Relaxed surfaces of HoAsO4 (I41/amd)

Miller indices refer to the conventional cell with roughly a = 7.0 Å, c = 6.3 Å. A slab's termination, or an adsorbate's site, needn't be the most stable one. Unless it was free, the lattice is the bulk crystal's, which may come from another functional.

A (100) slab (6 As, 6 Ho and 24 O atoms), relaxed in r2SCAN+rVV10:
36
Lattice="6.2539 0 0 0 6.9977 0 0 0 24.8938" pbc="T T F"
O 2.73 1.749 7.68
O 3.524 5.248 7.68
O 5.06 0.496 8.851
As 3.903 1.749 8.855
O 5.06 3.003 8.851
O 1.194 3.995 8.851
As 2.351 5.248 8.855
O 1.194 6.502 8.851
Ho 0.852 1.749 9.013
Ho 5.402 5.248 9.013
O 2.89 1.749 10.241
O 3.364 5.248 10.241
O 0.348 1.749 11.175
O 5.906 5.248 11.175
O 4.405 0.465 12.447
Ho 2.388 1.749 12.447
As 5.492 1.749 12.447
O 4.405 3.034 12.447
O 1.848 3.963 12.447
As 0.762 5.248 12.447
Ho 3.866 5.248 12.447
O 1.848 6.533 12.447
O 0.348 1.749 13.719
O 5.906 5.248 13.719
O 2.89 1.749 14.653
O 3.364 5.248 14.653
Ho 0.852 1.749 15.88
Ho 5.402 5.248 15.88
O 5.06 0.496 16.042
As 3.903 1.749 16.039
O 5.06 3.003 16.042
O 1.194 3.995 16.042
As 2.351 5.248 16.039
O 1.194 6.502 16.042
O 2.73 1.749 17.213
O 3.524 5.248 17.213

A (310) slab (10 As, 10 Ho and 40 O atoms), relaxed in r2SCAN+rVV10:
60
Lattice="6.2539 0 0 -3.127 11.0644 0 0 0 27.7228" pbc="T T F"
O -0.525 8.044 7.69
O 1.988 9.363 8.349
O 0.334 4.528 8.785
As 0.738 8.319 8.768
Ho 3.862 8.218 8.989
O 1.785 7.013 9.208
O 4.26 6.105 9.494
O 5.852 1.213 9.91
As -0.822 4.922 9.905
Ho 2.213 4.979 10.051
O -0.29 8.759 10.089
O 4.275 3.739 10.298
O 1.916 2.802 10.6
As 0.766 1.619 11.017
O 3.438 8.974 11.01
Ho 3.967 1.678 11.161
O 0.185 5.36 11.219
O 1.926 0.428 11.4
O 1.252 10.621 11.845
O 2.757 5.678 12.095
Ho -0.774 9.408 12.183
As 2.34 9.397 12.224
O -0.238 2.087 12.321
O 1.241 8.183 12.621
O -1.296 7.295 12.893
O 3.483 2.369 13.21
Ho 0.723 6.084 13.305
As 3.873 6.076 13.301
O 3.454 9.813 13.413
O -1.291 4.861 13.715
O 1.291 3.991 14.008
O -0.327 10.103 14.309
Ho -0.723 2.767 14.417
As 2.381 2.775 14.422
O 2.771 6.482 14.513
O 1.296 1.557 14.83
O 5.012 0.669 15.102
O 0.238 6.765 15.402
Ho -2.353 10.508 15.54
As 0.787 10.518 15.499
O 3.497 3.174 15.628
O 1.875 9.295 15.877
O -1.926 8.424 16.323
O -0.185 3.491 16.504
Ho 2.286 7.173 16.561
As -0.766 7.232 16.706
O -0.311 10.942 16.713
O 4.338 6.05 17.123
O 1.979 5.112 17.425
O 0.29 0.093 17.634
Ho 4.041 3.873 17.672
As 0.822 3.93 17.818
O 0.402 7.639 17.813
O 1.994 2.747 18.229
O 4.468 1.839 18.514
Ho 2.392 0.634 18.734
O -0.334 4.323 18.938
As 5.516 0.533 18.955
O 1.139 10.553 19.374
O 0.525 0.808 20.032

A (100) slab (10 As, 10 Ho and 40 O atoms), relaxed in r2SCAN+rVV10 with the first 16 atoms held:
60
Lattice="6.2539 0 0 0 6.9977 0 0 0 31.8915" pbc="T T F"
O 0.316 1.749 13.725
O 5.938 5.248 13.725
O 2.811 1.749 14.668
O 3.443 5.248 14.668
O 5.007 0.471 15.946
Ho 0.782 1.749 15.946
As 3.909 1.749 15.946
O 5.007 3.027 15.946
O 1.247 3.97 15.946
As 2.345 5.248 15.946
Ho 5.472 5.248 15.946
O 1.247 6.526 15.946
O 2.811 1.749 17.224
O 3.443 5.248 17.224
O 0.316 1.749 18.167
O 5.938 5.248 18.167
O 2.729 1.749 7.678
O 3.525 5.248 7.678
O 5.058 0.496 8.85
As 3.9 1.749 8.854
O 5.058 3.003 8.85
O 1.196 3.994 8.85
As 2.354 5.248 8.854
O 1.196 6.502 8.85
Ho 0.849 1.749 9.011
Ho 5.405 5.248 9.011
O 2.884 1.749 10.237
O 3.369 5.248 10.237
O 0.336 1.749 11.173
O 5.918 5.248 11.173
O 4.386 0.468 12.448
Ho 2.365 1.749 12.439
As 5.479 1.749 12.448
O 4.386 3.031 12.448
O 1.867 3.967 12.448
As 0.775 5.248 12.448
Ho 3.889 5.248 12.439
O 1.867 6.53 12.448
O 4.386 0.468 19.444
As 5.479 1.749 19.444
O 4.386 3.031 19.444
O 1.867 3.967 19.444
As 0.775 5.248 19.444
O 1.867 6.53 19.444
Ho 2.365 1.749 19.453
Ho 3.889 5.248 19.453
O 0.336 1.749 20.718
O 5.918 5.248 20.718
O 2.884 1.749 21.654
O 3.369 5.248 21.654
Ho 0.849 1.749 22.881
Ho 5.405 5.248 22.881
O 5.058 0.496 23.041
As 3.9 1.749 23.038
O 5.058 3.003 23.041
O 1.196 3.994 23.041
As 2.354 5.248 23.038
O 1.196 6.502 23.041
O 2.729 1.749 24.214
O 3.525 5.248 24.214
